Relaxed crystal structures

GaAlBi2 (I-42d), relaxed in r2SCAN+rVV10:
{"group": "I-42d", "cell": {"a": 6.333, "c": 12.662}, "sites": [["Ga", "4a", 0, 0, 0], ["Al", "4b", 0, 0, 0.5], ["Bi", "8d", 0.2486, 0.25, 0.125]]}

LiGaS2 (I-42d), relaxed in r2SCAN+rVV10:
{"group": "I-42d", "cell": {"a": 5.546, "c": 10.26}, "sites": [["Ga", "4a", 0, 0, 0], ["Li", "4b", 0, 0, 0.5], ["S", "8d", 0.2304, 0.25, 0.125]]}

In3GaN4 (Pmn21), relaxed in r2SCAN+rVV10:
{"group": "Pmn2_1", "cell": {"a": 6.89, "b": 5.969, "c": 5.573}, "sites": [["Ga", "2a", 0, 0.8304, 0.5], ["In", "2a", 0, 0.1581, -0.002], ["In", "4b", 0.2488, 0.3305, 0.4987], ["N", "2a", 0, 0.8267, 0.8496], ["N", "2a", 0, 0.14, 0.3861], ["N", "4b", 0.2658, 0.3238, 0.8871]]}

KGaS2 (C2/c), relaxed in r2SCAN+rVV10:
{"group": "C2/c", "cell": {"a": 10.379, "b": 10.377, "c": 14.705, "beta": 100.37}, "sites": [["K", "8f", 0.4637, 0.1888, 0.1105], ["K", "8f", 0.2149, 0.0606, 0.6115], ["Ga", "8f", 0.3989, 0.1878, 0.8377], ["Ga", "8f", 0.1461, 0.0651, 0.3379], ["S", "4e", 0, 0.9328, 0.25], ["S", "4e", 0, 0.4451, 0.25], ["S", "8f", 0.2041, 0.4381, 0.0691], ["S", "8f", 0.2563, 0.1891, 0.2504], ["S", "8f", 0.4534, 0.3115, 0.5661]]}

CdInGaSnN4 (Pc), relaxed in r2SCAN+rVV10:
{"group": "Pn", "cell": {"a": 6.916, "b": 5.937, "c": 5.582, "beta": 89.91}, "sites": [["Ga", "2a", 0, 0.8296, 0.5], ["In", "2a", 0.0009, 0.159, -0.0018], ["Cd", "2a", 0.2491, 0.3319, 0.4982], ["Sn", "2a", 0.7513, 0.327, 0.4996], ["N", "2a", 0.0156, 0.8269, 0.8481], ["N", "2a", 0.985, 0.1398, 0.3847], ["N", "2a", 0.2663, 0.3369, 0.905], ["N", "2a", 0.7345, 0.3057, 0.8694]]}

GaNbO4 (C2/m), relaxed in r2SCAN+rVV10:
{"group": "C2/m", "cell": {"a": 12.476, "b": 3.791, "c": 6.616, "beta": 107.9}, "sites": [["Nb", "4i", 0.1035, 0, 0.7318], ["Ga", "4i", 0.1976, 0, 0.3157], ["O", "4i", 0.1376, 0, 0.016], ["O", "4i", 0.2591, 0, 0.6459], ["O", "4i", 0.0545, 0, 0.3659], ["O", "4i", 0.3624, 0, 0.2987]]}

GaTiTaO6 (P42nm), relaxed in r2SCAN:
{"group": "P4_2nm", "cell": {"a": 4.628, "c": 8.994}, "sites": [["Ga", "2a", 0, 0, 0], ["Ti", "2a", 0, 0, 0.3319], ["Ta", "2a", 0, 0, 0.6661], ["O", "4c", 0.3048, 0.3048, -0.002], ["O", "4c", 0.3007, 0.3007, 0.3317], ["O", "4c", 0.3046, 0.3046, 0.6675]]}

Ga2Ti2TaNbO12 (Cmm2), relaxed in r2SCAN+rVV10:
{"group": "Cmm2", "cell": {"a": 6.529, "b": 6.528, "c": 8.985}, "sites": [["Ga", "2a", 0, 0, 0], ["Ti", "2a", 0, 0, 0.3323], ["Nb", "2a", 0, 0, 0.666], ["Ga", "2b", 0, 0.5, 0.4995], ["Ti", "2b", 0, 0.5, 0.8314], ["Ta", "2b", 0, 0.5, 0.1656], ["O", "4d", 0.3042, 0, 0.9978], ["O", "4d", 0.3006, 0, 0.3319], ["O", "4d", 0.3051, 0, 0.6672], ["O", "4e", 0, 0.1954, 0.4976], ["O", "4e", 0, 0.1994, 0.8319], ["O", "4e", 0, 0.1954, 0.1673]]}

In4GaN5 (I-4), relaxed in r2SCAN:
{"group": "I-4", "cell": {"a": 7.734, "c": 4.902}, "sites": [["Ga", "2a", 0, 0, 0], ["In", "8g", 0.2044, 0.398, 0.0004], ["N", "2c", 0, 0.5, 0.25], ["N", "8g", 0.1875, 0.9087, 0.2296]]}

In4GaN5 (P21), relaxed in r2SCAN+rVV10:
{"group": "P2_1", "cell": {"a": 9.171, "b": 5.594, "c": 5.999, "beta": 109.18}, "sites": [["Ga", "2a", 0.7994, 0, 0.7299], ["In", "2a", 0.0011, -0.0014, 0.3314], ["In", "2a", 0.1926, -0.0011, 0.9394], ["In", "2a", 0.4014, -0.0012, 0.5319], ["In", "2a", 0.6057, -0.0012, 0.1339], ["N", "2a", 0.7986, 0.3493, 0.727], ["N", "2a", 0.0162, 0.3859, 0.3337], ["N", "2a", 0.1973, 0.3857, 0.9598], ["N", "2a", 0.3855, 0.3855, 0.5168], ["N", "2a", 0.6034, 0.3843, 0.1299]]}

In4GaN5 (Cmc21), relaxed in r2SCAN+rVV10:
{"group": "Cmc2_1", "cell": {"a": 17.405, "b": 5.99, "c": 5.572}, "sites": [["Ga", "4a", 0, 0.3403, 0], ["In", "8b", 0.0947, 0.8298, 0.0008], ["In", "8b", 0.1967, 0.3313, 0.0015], ["N", "4a", 0, 0.3613, 0.354], ["N", "8b", 0.0906, 0.8246, 0.3902], ["N", "8b", 0.1993, 0.3267, 0.3877]]}

Ga4Ti4Ta3NbO24 (Pm), relaxed in r2SCAN+rVV10:
{"group": "Pm", "cell": {"a": 6.542, "b": 6.52, "c": 8.992, "beta": 90.03}, "sites": [["Ga", "1a", 0.2435, 0, 0], ["Ga", "1a", 0.7527, 0, 0.4991], ["Ti", "1a", 0.2298, 0, 0.6678], ["Ti", "1a", 0.7705, 0, 0.1676], ["Ta", "1a", 0.2627, 0, 0.3343], ["Nb", "1a", 0.7228, 0, 0.8344], ["Ga", "1b", 0.7518, 0.5, -0.0001], ["Ga", "1b", 0.2498, 0.5, 0.4999], ["Ti", "1b", 0.7587, 0.5, 0.6678], ["Ti", "1b", 0.2398, 0.5, 0.168], ["Ta", "1b", 0.7444, 0.5, 0.3337], ["Ta", "1b", 0.2608, 0.5, 0.8339], ["O", "1a", 0.5514, 0, 0.6643], ["O", "1a", 0.552, 0, 0.0052], ["O", "1a", 0.5579, 0, 0.3326], ["O", "1a", 0.9431, 0, 0.9998], ["O", "1a", 0.9475, 0, 0.6685], ["O", "1a", 0.9484, 0, 0.3326], ["O", "1b", 0.45, 0.5, 0.6666], ["O", "1b", 0.4467, 0.5, 0.0031], ["O", "1b", 0.4447, 0.5, 0.3322], ["O", "1b", 0.0557, 0.5, 0.0003], ["O", "1b", 0.0515, 0.5, 0.6693], ["O", "1b", 0.0541, 0.5, 0.3324], ["O", "2c", 0.2481, 0.1991, 0.1679], ["O", "2c", 0.2487, 0.1957, 0.5018], ["O", "2c", 0.2524, 0.1949, 0.8323], ["O", "2c", 0.7521, 0.3006, 0.1678], ["O", "2c", 0.7519, 0.3045, 0.5017], ["O", "2c", 0.7481, 0.3045, 0.8322]]}

In4GaN5 (Pna21), relaxed in r2SCAN+rVV10:
{"group": "Pna2_1", "cell": {"a": 6.001, "b": 17.329, "c": 5.597}, "sites": [["Ga", "4a", 0.8302, 0.1003, 0], ["In", "4a", 0.3311, 0.0016, -0.0019], ["In", "4a", 0.3303, 0.2002, -0.0009], ["In", "4a", 0.8431, 0.9038, -0.0012], ["In", "4a", 0.3316, 0.8024, -0.0003], ["N", "4a", 0.828, 0.0983, 0.3489], ["N", "4a", 0.3251, 0.9919, 0.385], ["N", "4a", 0.3286, 0.1982, 0.3847], ["N", "4a", 0.8607, 0.899, 0.3857], ["N", "4a", 0.3243, 0.8071, 0.3865]]}
